Relaxed structures from a DFT study of Y on Te's site in free-standing monolayer 2H-MoTe2

They can include metastable forms and reference structures, such as a clean host or a free molecule. Learned potentials proposed many of the starting structures, and made any amorphous part.

A slab (Mo36Te71Y, charge +2, net moment 1 μB), relaxed in r2SCAN+rVV10:
108
Lattice="21.2375 0 0 -10.6187 18.3922 0 0 0 20" pbc="T T F"
Te -0.007 2.047 7.89
Te 17.665 2.046 8.074
Te 3.555 2.059 8.065
Te -1.786 5.131 8.082
Te 1.776 5.085 8.126
Te -8.861 17.353 8.073
Te 8.875 17.378 8.126
Te 7.083 2.06 8.182
Te 10.618 2.053 8.207
Te 14.154 2.058 8.192
Te 5.316 5.113 8.192
Te 8.852 5.118 8.208
Te 12.379 5.117 8.207
Te 15.912 5.117 8.181
Te -3.554 8.17 8.192
Te 0.004 8.175 8.175
Te 3.551 8.157 8.203
Te 7.084 8.175 8.218
Te 10.614 8.178 8.219
Te 14.146 8.178 8.207
Te -5.319 11.236 8.207
Te -1.771 11.234 8.193
Te 1.781 11.233 8.201
Te 5.321 11.234 8.221
Te 8.851 11.237 8.219
Te 12.381 11.234 8.208
Te -7.093 14.295 8.182
Te -3.539 14.297 8.183
Te 0.006 14.301 8.2
Te 3.551 14.299 8.201
Te 7.1 14.305 8.203
Te 10.617 14.3 8.195
Te -5.306 17.367 8.167
Te -1.762 17.373 8.183
Te 1.774 17.374 8.192
Te 5.311 17.366 8.178
Mo 0.08 0.168 9.809
Mo 1.678 2.906 9.805
Mo -1.698 3.01 9.777
Mo 17.749 0.043 9.915
Mo 3.458 0.05 9.886
Mo -0.009 6.073 9.916
Mo 7.074 0.016 9.967
Mo 10.62 0 9.991
Mo 14.174 0.012 9.981
Mo 5.252 3.046 9.959
Mo 8.835 3.075 10
Mo 12.395 3.075 10.002
Mo 15.972 3.07 9.961
Mo 3.52 6.081 9.976
Mo 7.077 6.123 10.008
Mo 10.616 6.134 10.014
Mo 14.157 6.131 10.001
Mo 17.711 6.089 9.961
Mo -1.772 9.175 9.981
Mo 1.773 9.171 9.988
Mo 5.308 9.179 10.014
Mo 8.85 9.196 10.02
Mo 12.385 9.198 10.014
Mo 15.923 9.186 10.001
Mo 0.001 12.248 9.992
Mo -3.54 12.26 9.991
Mo 3.545 12.258 10.004
Mo 7.093 12.272 10.015
Mo 10.625 12.269 10.009
Mo 14.142 12.269 10
Mo -5.326 15.323 9.967
Mo -1.778 15.331 9.983
Mo 1.782 15.332 9.992
Mo 5.333 15.335 9.989
Mo -8.86 15.386 9.961
Mo 8.878 15.372 9.978
Te 3.406 2.019 11.725
Te 17.82 2.047 11.716
Te 1.691 4.949 11.7
Te -1.715 5.001 11.71
Te -0.001 8.114 11.75
Te -5.367 17.403 11.711
Te 5.363 17.403 11.747
Te -8.896 17.502 11.72
Te 8.947 17.522 11.701
Te 7.038 2.043 11.771
Te 10.615 2.043 11.789
Te 14.194 2.054 11.773
Te 5.29 5.081 11.777
Te 8.844 5.104 11.81
Te 12.391 5.109 11.807
Te 15.941 5.099 11.773
Te -3.531 8.137 11.772
Te 3.523 8.128 11.787
Te 7.075 8.165 11.813
Te 10.619 8.175 11.817
Te 14.16 8.172 11.806
Te -5.311 11.243 11.789
Te -1.77 11.222 11.784
Te 1.769 11.221 11.79
Te 5.312 11.238 11.803
Te 8.855 11.249 11.814
Te 12.39 11.247 11.81
Te -7.099 14.341 11.772
Te -3.553 14.315 11.777
Te -0.002 14.306 11.778
Te 3.555 14.315 11.79
Te 7.111 14.344 11.79
Te 10.632 14.338 11.778
Te -1.786 17.376 11.777
Te 1.785 17.379 11.784
Y -0.141 2.168 12.11

A slab (Mo36Te71Y, charge +2, net moment 3 μB), relaxed in r2SCAN+rVV10:
108
Lattice="21.2375 0 0 -10.6187 18.3922 0 0 0 20" pbc="T T F"
Te 3.624 2.03 8.102
Te 17.616 2.029 8.1
Te -1.797 5.191 8.099
Te 1.8 5.189 8.102
Te -8.791 17.306 8.098
Te 8.794 17.306 8.098
Te 7.107 2.054 8.256
Te 10.62 2.051 8.313
Te 14.132 2.054 8.256
Te 5.309 5.109 8.326
Te 8.857 5.117 8.279
Te 12.383 5.117 8.279
Te 15.931 5.109 8.325
Te -3.559 8.195 8.255
Te 0.002 8.168 8.315
Te 3.562 8.194 8.256
Te 7.089 8.177 8.279
Te 10.62 8.175 8.318
Te 14.15 8.178 8.279
Te -5.313 11.238 8.312
Te -1.771 11.246 8.265
Te 1.774 11.246 8.265
Te 5.316 11.237 8.312
Te 8.852 11.231 8.279
Te 12.387 11.231 8.278
Te -7.071 14.278 8.255
Te -3.535 14.301 8.265
Te 0.001 14.306 8.304
Te 3.538 14.301 8.265
Te 7.074 14.277 8.255
Te 10.62 14.308 8.324
Te -5.314 17.375 8.315
Te -1.763 17.372 8.265
Te 1.765 17.372 8.265
Te 5.317 17.375 8.315
Te 0 2.044 8.602
Mo 2.042 3.223 9.905
Mo 19.195 3.226 9.903
Mo 10.62 18.073 9.9
Mo 3.42 0.071 10.008
Mo 17.82 0.071 10.008
Mo 5.283 2.98 10.049
Mo 15.957 2.98 10.048
Mo 0.001 5.992 10.008
Mo -3.45 6.152 10.048
Mo 3.453 6.151 10.049
Mo -8.786 15.395 10.047
Mo 8.789 15.395 10.047
Mo 7.111 0.036 10.066
Mo 14.13 0.036 10.065
Mo 8.826 3.087 10.088
Mo 12.413 3.087 10.088
Mo 7.11 6.149 10.085
Mo 10.62 6.11 10.096
Mo 14.13 6.149 10.084
Mo -1.814 9.206 10.065
Mo 1.816 9.206 10.065
Mo 5.316 9.166 10.088
Mo 8.831 9.208 10.095
Mo 12.409 9.208 10.095
Mo 15.924 9.166 10.087
Mo 0.001 12.232 10.076
Mo 10.62 12.228 10.083
Mo -3.517 12.275 10.08
Mo 3.52 12.274 10.081
Mo 7.11 12.272 10.087
Mo 14.13 12.273 10.087
Mo -5.323 15.284 10.065
Mo -1.795 15.343 10.076
Mo 1.798 15.343 10.076
Mo 5.326 15.284 10.065
Mo 0.001 18.37 10.081
Y -0.005 2.034 11.78
Te 5.279 5.091 11.798
Te 15.962 5.092 11.797
Te 0.001 8.12 11.78
Te 0.001 14.306 11.848
Te 10.62 14.343 11.796
Te -5.356 17.399 11.78
Te 5.359 17.399 11.78
Te 3.474 2.032 11.884
Te 7.068 2.047 11.882
Te 10.62 2.045 11.86
Te 14.172 2.048 11.882
Te 17.767 2.032 11.884
Te -1.724 5.059 11.883
Te 1.727 5.059 11.884
Te 8.846 5.112 11.902
Te 12.394 5.112 11.902
Te -3.535 8.164 11.882
Te 3.537 8.164 11.882
Te 7.08 8.171 11.902
Te 10.62 8.175 11.875
Te 14.16 8.171 11.902
Te -5.308 11.241 11.859
Te -1.767 11.232 11.883
Te 1.769 11.232 11.884
Te 5.311 11.24 11.86
Te 8.854 11.243 11.901
Te 12.386 11.243 11.901
Te -7.086 14.315 11.881
Te -3.546 14.312 11.883
Te 3.548 14.312 11.883
Te 7.089 14.315 11.881
Te -8.87 17.435 11.883
Te -1.777 17.375 11.884
Te 1.78 17.375 11.884
Te 8.873 17.436 11.884

A slab (Mo36Te71Y, charge +2, net moment 1 μB), relaxed in r2SCAN+rVV10:
108
Lattice="21.2375 0 0 -10.6187 18.3922 0 0 0 20" pbc="T T F"
Te 3.627 2.026 8.102
Te 17.607 2.026 8.103
Te -1.799 5.195 8.095
Te 1.796 5.195 8.094
Te -8.789 17.301 8.096
Te 8.785 17.301 8.096
Te 7.11 2.05 8.254
Te 10.617 2.049 8.318
Te 14.124 2.049 8.254
Te 5.303 5.107 8.335
Te 8.854 5.115 8.279
Te 12.38 5.115 8.28
Te 15.931 5.107 8.336
Te -3.562 8.196 8.255
Te -0.002 8.168 8.325
Te 3.559 8.196 8.255
Te 7.086 8.176 8.279
Te 10.617 8.173 8.322
Te 14.148 8.176 8.28
Te -5.316 11.236 8.318
Te -1.775 11.246 8.267
Te 1.771 11.246 8.267
Te 5.312 11.236 8.318
Te 8.849 11.23 8.28
Te 12.385 11.23 8.28
Te -7.073 14.274 8.255
Te -3.538 14.3 8.267
Te -0.002 14.305 8.309
Te 3.534 14.3 8.267
Te 7.069 14.274 8.255
Te 10.617 14.307 8.332
Te -5.315 17.374 8.322
Te -1.765 17.369 8.267
Te 1.761 17.369 8.267
Te 5.312 17.374 8.322
Te -0.002 2.046 8.659
Mo 2.062 3.245 9.905
Mo 19.173 3.245 9.907
Mo 10.617 18.047 9.899
Mo 3.414 0.069 10.011
Mo 17.82 0.069 10.012
Mo -0.002 5.982 10.01
Mo -8.782 15.395 10.049
Mo 8.778 15.395 10.05
Mo 7.113 0.037 10.069
Mo 14.12 0.037 10.069
Mo 5.288 2.968 10.05
Mo 15.946 2.967 10.051
Mo 8.82 3.086 10.09
Mo 12.414 3.086 10.09
Mo 7.111 6.15 10.086
Mo 10.617 6.104 10.097
Mo 14.123 6.15 10.086
Mo -3.441 6.158 10.052
Mo 3.438 6.157 10.051
Mo -1.823 9.209 10.069
Mo 1.819 9.209 10.069
Mo 5.312 9.161 10.09
Mo 8.825 9.208 10.097
Mo 12.409 9.208 10.097
Mo 15.921 9.161 10.09
Mo -0.002 12.229 10.08
Mo 10.617 12.223 10.086
Mo -3.518 12.275 10.084
Mo 3.515 12.275 10.084
Mo 7.109 12.273 10.09
Mo 14.125 12.273 10.09
Mo -5.327 15.279 10.069
Mo -1.8 15.343 10.08
Mo 1.796 15.343 10.08
Mo 5.323 15.279 10.069
Mo -0.002 18.364 10.084
Y 0.002 2.029 11.773
Te 5.273 5.089 11.791
Te 15.961 5.089 11.792
Te -0.002 8.118 11.778
Te -0.002 14.305 11.85
Te 10.617 14.343 11.793
Te -5.358 17.398 11.78
Te 5.354 17.398 11.781
Te 3.479 2.033 11.885
Te 7.069 2.045 11.89
Te 10.617 2.043 11.86
Te 14.164 2.044 11.89
Te 17.755 2.032 11.886
Te -1.725 5.057 11.894
Te 1.721 5.057 11.894
Te 8.843 5.11 11.905
Te 12.391 5.11 11.905
Te -3.538 8.164 11.889
Te 3.534 8.164 11.888
Te 7.077 8.169 11.905
Te 10.617 8.173 11.874
Te 14.157 8.169 11.906
Te -5.311 11.239 11.86
Te -1.77 11.232 11.889
Te 1.766 11.232 11.889
Te 5.308 11.239 11.86
Te 8.851 11.241 11.905
Te 12.383 11.242 11.905
Te -7.089 14.313 11.887
Te -3.549 14.311 11.888
Te 3.545 14.311 11.888
Te 7.085 14.313 11.887
Te -8.873 17.434 11.889
Te -1.78 17.372 11.889
Te 1.776 17.372 11.889
Te 8.869 17.434 11.889

A slab (Mo36Te71Y, net moment 1 μB), relaxed in r2SCAN+rVV10:
108
Lattice="21.2375 0 0 -10.6187 18.3922 0 0 0 20" pbc="T T F"
Te -0.001 2.041 7.999
Te 3.527 2.037 8.137
Te 17.709 2.036 8.134
Te -1.766 5.143 8.099
Te 1.769 5.149 8.095
Te -8.815 17.344 8.098
Te 8.814 17.345 8.097
Te 10.618 2.046 8.192
Te 14.175 2.049 8.19
Te 7.061 2.051 8.191
Te 5.296 5.101 8.189
Te 8.843 5.105 8.19
Te 12.395 5.105 8.19
Te 15.944 5.1 8.188
Te -3.54 8.17 8.184
Te 0.001 8.205 8.16
Te 3.542 8.171 8.186
Te 7.075 8.169 8.188
Te 10.619 8.169 8.186
Te 14.163 8.169 8.187
Te -5.31 11.238 8.189
Te -1.773 11.249 8.18
Te 1.774 11.249 8.181
Te 5.311 11.238 8.19
Te 8.848 11.237 8.188
Te 12.389 11.237 8.187
Te -7.086 14.303 8.19
Te -3.541 14.306 8.182
Te 0 14.311 8.184
Te 3.541 14.306 8.183
Te 7.085 14.302 8.19
Te 10.618 14.304 8.175
Te -5.302 17.367 8.171
Te -1.771 17.376 8.186
Te 1.771 17.376 8.186
Te 5.303 17.367 8.172
Mo -0.001 0.017 9.805
Mo -1.665 3.079 9.838
Mo 1.662 3.09 9.835
Mo 0.003 6.133 9.919
Mo -7.102 18.378 9.933
Mo 7.104 18.38 9.933
Mo 7.069 0.004 9.977
Mo 10.619 0.001 9.983
Mo 14.167 0.004 9.977
Mo 5.267 3.062 9.973
Mo 8.839 3.063 9.986
Mo 12.399 3.063 9.985
Mo 15.97 3.06 9.971
Mo -3.507 6.108 9.965
Mo 3.509 6.108 9.966
Mo 7.068 6.126 9.983
Mo 10.619 6.127 9.981
Mo 14.17 6.126 9.982
Mo -5.306 9.19 9.982
Mo -1.769 9.201 9.97
Mo 1.77 9.202 9.97
Mo 5.308 9.191 9.984
Mo 8.849 9.191 9.981
Mo 12.39 9.191 9.98
Mo -3.541 12.266 9.98
Mo 0 12.265 9.976
Mo 3.541 12.266 9.981
Mo 7.083 12.26 9.984
Mo 10.619 12.264 9.979
Mo 14.156 12.26 9.983
Mo -5.312 15.332 9.974
Mo -1.774 15.33 9.978
Mo 1.773 15.33 9.979
Mo 5.312 15.331 9.975
Mo 12.365 15.35 9.962
Mo 8.87 15.35 9.962
Te 3.394 2.04 11.715
Te 17.84 2.039 11.717
Te -1.686 5.037 11.731
Te 1.689 5.041 11.733
Te 0 8.161 11.745
Te -8.901 17.453 11.728
Te 8.902 17.455 11.727
Te 7.045 2.047 11.77
Te 10.619 2.044 11.775
Te 14.192 2.047 11.77
Te 5.283 5.101 11.767
Te 8.843 5.106 11.776
Te 12.396 5.106 11.776
Te 15.957 5.1 11.765
Te -3.524 8.153 11.764
Te 3.525 8.154 11.764
Te 7.075 8.17 11.777
Te 10.62 8.17 11.775
Te 14.164 8.169 11.776
Te -5.307 11.238 11.774
Te -1.769 11.239 11.77
Te 1.77 11.24 11.771
Te 5.309 11.239 11.776
Te 8.851 11.238 11.776
Te 12.388 11.238 11.775
Te -7.098 14.323 11.76
Te -3.546 14.311 11.773
Te 0 14.308 11.77
Te 3.545 14.311 11.774
Te 7.097 14.324 11.762
Te 10.617 14.314 11.766
Te -5.335 17.383 11.755
Te -1.777 17.375 11.772
Te 1.777 17.375 11.773
Te 5.335 17.383 11.754
Y 0.016 1.898 12.001

A slab (Mo36Te71Y, net moment 1 μB), relaxed in r2SCAN+rVV10:
108
Lattice="21.2375 0 0 -10.6187 18.3922 0 0 0 20" pbc="T T F"
Te -0.004 2.04 7.995
Te 3.548 2.027 8.121
Te 17.684 2.036 8.137
Te 1.761 5.127 8.117
Te -1.782 5.163 8.095
Te -8.808 17.331 8.098
Te 8.834 17.358 8.136
Te 7.075 2.049 8.208
Te 10.62 2.05 8.226
Te 14.166 2.055 8.222
Te 5.297 5.102 8.208
Te 8.845 5.11 8.228
Te 12.387 5.112 8.233
Te 15.925 5.112 8.208
Te -3.552 8.178 8.216
Te -0.001 8.204 8.179
Te 3.543 8.169 8.207
Te 7.078 8.171 8.229
Te 10.616 8.173 8.238
Te 14.153 8.176 8.234
Te -5.314 11.238 8.229
Te 1.778 11.25 8.21
Te 5.317 11.239 8.229
Te 8.851 11.237 8.236
Te 12.386 11.235 8.236
Te -1.772 11.25 8.208
Te -7.083 14.293 8.22
Te -3.533 14.299 8.209
Te 0.008 14.31 8.214
Te 3.548 14.307 8.217
Te 7.093 14.305 8.225
Te 10.62 14.3 8.212
Te -5.286 17.355 8.182
Te -1.759 17.373 8.211
Te 1.775 17.377 8.216
Te 5.305 17.367 8.196
Mo 0.059 0.043 9.822
Mo 1.684 3.022 9.835
Mo -1.696 3.097 9.822
Mo -0.027 6.125 9.927
Mo -7.099 18.371 9.93
Mo 7.076 0.002 9.994
Mo 10.623 0.002 10.013
Mo 14.173 0.004 10.005
Mo 17.715 0.008 9.951
Mo 5.267 3.05 9.98
Mo 8.837 3.064 10.017
Mo 12.395 3.068 10.023
Mo 15.967 3.075 9.991
Mo -3.517 6.104 9.982
Mo 3.504 6.103 9.979
Mo 7.063 6.122 10.016
Mo 10.614 6.129 10.029
Mo 14.165 6.13 10.023
Mo -1.767 9.201 9.994
Mo 1.77 9.194 9.992
Mo 5.302 9.187 10.018
Mo 8.845 9.193 10.031
Mo 12.385 9.194 10.033
Mo 15.927 9.194 10.023
Mo -3.537 12.264 10.013
Mo 0.002 12.262 10.005
Mo 3.544 12.265 10.014
Mo 7.084 12.265 10.026
Mo 10.621 12.267 10.027
Mo 14.155 12.261 10.026
Mo -5.305 15.327 9.996
Mo -1.768 15.329 10.006
Mo 1.779 15.332 10.01
Mo 5.32 15.338 10.007
Mo -8.862 15.359 9.986
Mo 8.877 15.355 9.994
Te 3.402 2.018 11.721
Te 17.832 2.054 11.73
Te -1.7 5.031 11.744
Te 1.678 5.007 11.721
Te -8.884 17.47 11.746
Te 8.923 17.48 11.733
Te 7.037 2.042 11.789
Te 10.615 2.043 11.809
Te 14.198 2.051 11.795
Te 5.267 5.086 11.783
Te 8.832 5.102 11.814
Te 12.393 5.106 11.819
Te 15.956 5.104 11.796
Te -3.52 8.147 11.788
Te -0.001 8.146 11.761
Te 3.516 8.139 11.789
Te 7.064 8.163 11.816
Te 10.614 8.17 11.826
Te 14.164 8.171 11.823
Te -5.303 11.242 11.814
Te -1.764 11.234 11.8
Te 1.77 11.232 11.797
Te 5.306 11.237 11.811
Te 8.849 11.244 11.822
Te 12.389 11.245 11.825
Te -7.093 14.335 11.791
Te -3.541 14.313 11.801
Te 0.004 14.308 11.798
Te 3.551 14.314 11.804
Te 7.104 14.335 11.798
Te 10.628 14.331 11.8
Te -5.335 17.385 11.764
Te -1.777 17.375 11.797
Te 1.783 17.378 11.803
Te 5.346 17.392 11.781
Y -0.111 1.971 12.005

A slab (Mo36Te71Y, charge +1, net moment 2 μB), relaxed in r2SCAN+rVV10:
108
Lattice="21.2375 0 0 -10.6187 18.3922 0 0 0 20" pbc="T T F"
Te 0 2.045 7.941
Te 3.558 2.044 8.104
Te 17.68 2.044 8.105
Te -1.778 5.126 8.104
Te 1.779 5.127 8.103
Te -8.838 17.354 8.102
Te 8.839 17.355 8.103
Te 7.078 2.057 8.207
Te 10.619 2.052 8.221
Te 14.16 2.057 8.207
Te 5.315 5.112 8.199
Te 8.852 5.114 8.223
Te 12.387 5.114 8.224
Te 15.924 5.112 8.2
Te -3.549 8.167 8.208
Te 0 8.188 8.179
Te 3.55 8.168 8.206
Te 7.085 8.174 8.223
Te 10.62 8.174 8.228
Te 14.154 8.174 8.223
Te -5.316 11.236 8.221
Te -1.775 11.241 8.206
Te 1.776 11.241 8.206
Te 5.317 11.236 8.22
Te 8.852 11.236 8.223
Te 12.386 11.236 8.223
Te -7.09 14.3 8.207
Te -3.541 14.301 8.205
Te 0.001 14.306 8.209
Te 3.542 14.301 8.205
Te 7.091 14.3 8.207
Te 10.619 14.3 8.198
Te -5.298 17.365 8.179
Te -1.766 17.375 8.205
Te 1.767 17.376 8.206
Te 5.299 17.365 8.18
Mo 0.001 0.1 9.81
Mo -1.681 3.016 9.813
Mo 1.683 3.017 9.811
Mo 3.507 0.019 9.922
Mo 17.731 0.019 9.922
Mo 0.001 6.094 9.922
Mo 7.068 0.008 9.99
Mo 10.619 0.004 10.007
Mo 14.171 0.008 9.991
Mo 5.265 3.066 9.977
Mo 8.841 3.071 10.015
Mo 12.398 3.07 10.015
Mo 15.973 3.066 9.978
Mo -3.516 6.092 9.978
Mo 3.518 6.092 9.976
Mo 7.073 6.127 10.014
Mo 10.619 6.133 10.024
Mo 14.166 6.128 10.015
Mo -1.769 9.183 9.991
Mo 1.771 9.183 9.99
Mo 5.31 9.187 10.014
Mo 8.851 9.196 10.024
Mo 12.388 9.196 10.024
Mo 15.929 9.187 10.015
Mo -3.542 12.261 10.007
Mo 0 12.256 10.001
Mo 3.543 12.261 10.007
Mo 7.088 12.267 10.014
Mo 10.619 12.27 10.014
Mo 14.151 12.267 10.015
Mo -5.321 15.334 9.99
Mo -1.775 15.331 10.001
Mo 1.776 15.331 10.001
Mo 5.322 15.334 9.99
Mo -8.872 15.366 9.976
Mo 8.873 15.366 9.976
Te 3.406 2.036 11.722
Te 17.832 2.036 11.723
Te -1.694 4.997 11.723
Te 1.697 4.998 11.722
Te -8.908 17.49 11.722
Te 8.909 17.491 11.722
Te 7.039 2.049 11.784
Te 10.619 2.044 11.805
Te 14.199 2.049 11.786
Te 5.285 5.095 11.786
Te 8.842 5.107 11.815
Te 12.396 5.107 11.816
Te 15.954 5.095 11.788
Te -3.522 8.137 11.785
Te 0.001 8.127 11.757
Te 3.524 8.137 11.784
Te 7.074 8.17 11.815
Te 10.619 8.175 11.822
Te 14.165 8.17 11.816
Te -5.309 11.24 11.805
Te -1.768 11.226 11.794
Te 1.77 11.226 11.793
Te 5.31 11.24 11.805
Te 8.851 11.248 11.815
Te 12.388 11.248 11.815
Te -7.103 14.339 11.784
Te -3.551 14.314 11.793
Te 0 14.306 11.792
Te 3.552 14.314 11.794
Te 7.104 14.338 11.784
Te 10.619 14.334 11.786
Te -5.35 17.395 11.756
Te -1.783 17.377 11.793
Te 1.783 17.377 11.794
Te 5.351 17.395 11.757
Y 0.004 2.035 12.059

A slab (Mo36Te71Y, charge +1), relaxed in r2SCAN+rVV10:
108
Lattice="21.2375 0 0 -10.6187 18.3922 0 0 0 20" pbc="T T F"
Te 0.001 2.038 7.938
Te -1.786 5.135 8.072
Te 1.789 5.136 8.072
Te -8.813 17.333 8.089
Te 8.816 17.333 8.087
Te 3.495 2.057 8.173
Te 7.059 2.061 8.228
Te 10.62 2.057 8.244
Te 14.181 2.061 8.226
Te 17.746 2.057 8.171
Te 5.306 5.105 8.215
Te 8.847 5.106 8.242
Te 12.393 5.106 8.242
Te 15.934 5.105 8.215
Te -3.553 8.175 8.193
Te 0.001 8.2 8.169
Te 3.556 8.175 8.192
Te 7.086 8.165 8.222
Te 10.621 8.16 8.233
Te 14.154 8.165 8.223
Te -5.312 11.234 8.213
Te 5.315 11.233 8.212
Te 8.852 11.221 8.215
Te 12.389 11.221 8.216
Te -1.775 11.256 8.192
Te 1.777 11.255 8.191
Te -7.083 14.293 8.206
Te -3.54 14.311 8.204
Te 0.001 14.321 8.21
Te 3.542 14.31 8.202
Te 7.086 14.292 8.204
Te 10.62 14.279 8.174
Te -5.299 17.374 8.185
Te -1.77 17.388 8.224
Te 1.772 17.388 8.222
Te 5.301 17.374 8.183
Mo 0 0.035 9.781
Mo -1.555 3.136 9.833
Mo 1.558 3.137 9.833
Mo 0.002 6.07 9.894
Mo -7.122 18.369 9.937
Mo 7.125 18.369 9.935
Mo 7.055 0.012 10.009
Mo 10.62 0.008 10.025
Mo 14.184 0.012 10.007
Mo 5.253 3.073 10.001
Mo 8.831 3.066 10.036
Mo 12.409 3.066 10.036
Mo 15.987 3.071 9.999
Mo -3.485 6.105 9.974
Mo 3.488 6.105 9.973
Mo 7.064 6.131 10.026
Mo 10.62 6.126 10.038
Mo 14.176 6.131 10.026
Mo -1.779 9.198 9.974
Mo 1.782 9.198 9.973
Mo 5.31 9.184 10.008
Mo 8.85 9.187 10.024
Mo 12.39 9.187 10.024
Mo 15.93 9.184 10.01
Mo -3.541 12.266 10
Mo 0.001 12.262 9.991
Mo 3.543 12.266 9.998
Mo 7.087 12.254 10.006
Mo 10.62 12.258 10.004
Mo 14.153 12.254 10.007
Mo -5.317 15.339 9.992
Mo -1.777 15.334 10.006
Mo 1.779 15.334 10.005
Mo 5.32 15.338 9.989
Mo 8.888 15.343 9.963
Mo 12.351 15.343 9.964
Te 17.908 2.05 11.698
Te 3.332 2.051 11.7
Te 0.002 8.133 11.722
Te -8.913 17.445 11.724
Te 8.915 17.444 11.723
Te 7.022 2.05 11.809
Te 10.62 2.046 11.824
Te 14.218 2.049 11.808
Te -1.668 5.046 11.75
Te 1.671 5.046 11.751
Te 5.261 5.107 11.794
Te 8.835 5.108 11.829
Te 12.406 5.108 11.828
Te 15.979 5.106 11.794
Te -3.515 8.151 11.781
Te 3.518 8.151 11.78
Te 7.07 8.174 11.819
Te 10.62 8.173 11.827
Te 14.171 8.174 11.82
Te -5.305 11.239 11.799
Te -1.766 11.233 11.784
Te 1.769 11.232 11.783
Te 5.308 11.239 11.797
Te 8.851 11.242 11.809
Te 12.389 11.242 11.809
Te -7.106 14.327 11.771
Te -3.553 14.313 11.795
Te 0.002 14.306 11.792
Te 3.556 14.312 11.793
Te 7.108 14.327 11.77
Te 10.619 14.311 11.782
Te -5.355 17.389 11.775
Te -1.786 17.378 11.805
Te 1.789 17.377 11.804
Te 5.358 17.388 11.772
Y 0.004 1.776 12.062

A slab (Mo36Te71Y, charge +1, net moment 2 μB), relaxed in r2SCAN+rVV10:
108
Lattice="21.2375 0 0 -10.6187 18.3922 0 0 0 20" pbc="T T F"
Te 3.615 2.032 8.126
Te 17.627 2.033 8.126
Te -1.791 5.188 8.102
Te 1.793 5.189 8.103
Te -8.768 17.298 8.097
Te 8.771 17.298 8.096
Te -3.556 8.202 8.238
Te 3.557 8.202 8.24
Te -7.061 14.274 8.242
Te 7.062 14.274 8.243
Te 7.104 2.053 8.264
Te 10.62 2.052 8.325
Te 14.136 2.052 8.263
Te 5.299 5.101 8.337
Te 8.853 5.111 8.282
Te 12.386 5.111 8.282
Te 15.94 5.101 8.336
Te 0.001 8.179 8.308
Te 7.085 8.171 8.275
Te 10.619 8.168 8.317
Te 14.153 8.171 8.272
Te -5.308 11.237 8.303
Te 5.31 11.237 8.304
Te 8.85 11.229 8.27
Te 12.388 11.229 8.269
Te -1.77 11.256 8.253
Te 1.772 11.256 8.254
Te -3.532 14.309 8.26
Te 0.001 14.315 8.301
Te 3.535 14.309 8.261
Te 10.62 14.307 8.31
Te -5.305 17.38 8.317
Te -1.761 17.378 8.27
Te 1.764 17.378 8.27
Te 5.309 17.381 8.318
Te 0 2.017 8.632
Mo 2.026 3.239 9.921
Mo 19.215 3.239 9.923
Mo 10.62 18.011 9.889
Mo 3.436 0.059 10.012
Mo 17.807 0.061 10.013
Mo 0 6.008 10
Mo -3.44 6.177 10.041
Mo 3.442 6.176 10.043
Mo -8.773 15.373 10.035
Mo 8.775 15.374 10.036
Mo 7.118 0.036 10.074
Mo 14.122 0.037 10.074
Mo 5.286 2.968 10.061
Mo 15.954 2.967 10.06
Mo 8.821 3.086 10.095
Mo 12.419 3.086 10.095
Mo 7.109 6.148 10.084
Mo 10.62 6.102 10.095
Mo 14.129 6.149 10.082
Mo -1.82 9.223 10.052
Mo 1.821 9.223 10.053
Mo 5.309 9.165 10.077
Mo 8.826 9.207 10.087
Mo 12.412 9.207 10.085
Mo 15.929 9.165 10.075
Mo 0.001 12.238 10.067
Mo 10.619 12.226 10.072
Mo -3.513 12.28 10.07
Mo 3.515 12.281 10.072
Mo 7.104 12.27 10.076
Mo 14.135 12.27 10.075
Mo -5.32 15.284 10.06
Mo -1.794 15.347 10.075
Mo 1.797 15.347 10.075
Mo 5.321 15.284 10.061
Mo 0.002 18.367 10.088
Y 0.006 1.79 11.764
Te 5.265 5.096 11.791
Te 15.974 5.096 11.788
Te 0 8.135 11.763
Te -5.304 11.24 11.845
Te 5.306 11.24 11.847
Te 0.001 14.307 11.843
Te 10.62 14.339 11.783
Te -5.352 17.395 11.784
Te 5.355 17.396 11.784
Te 3.461 2.03 11.89
Te 7.068 2.045 11.895
Te 10.621 2.046 11.863
Te 14.172 2.045 11.895
Te 17.78 2.032 11.89
Te -1.728 5.083 11.872
Te 1.727 5.081 11.87
Te 8.842 5.114 11.904
Te 12.398 5.114 11.903
Te -3.531 8.177 11.876
Te 3.531 8.177 11.878
Te 7.074 8.174 11.893
Te 10.62 8.177 11.863
Te 14.165 8.174 11.892
Te -1.766 11.239 11.874
Te 1.768 11.239 11.875
Te 8.852 11.244 11.888
Te 12.387 11.244 11.888
Te -7.081 14.306 11.875
Te -3.545 14.312 11.877
Te 3.548 14.313 11.879
Te 7.083 14.307 11.875
Te -8.867 17.407 11.874
Te -1.776 17.372 11.89
Te 1.779 17.372 11.89
Te 8.871 17.407 11.874
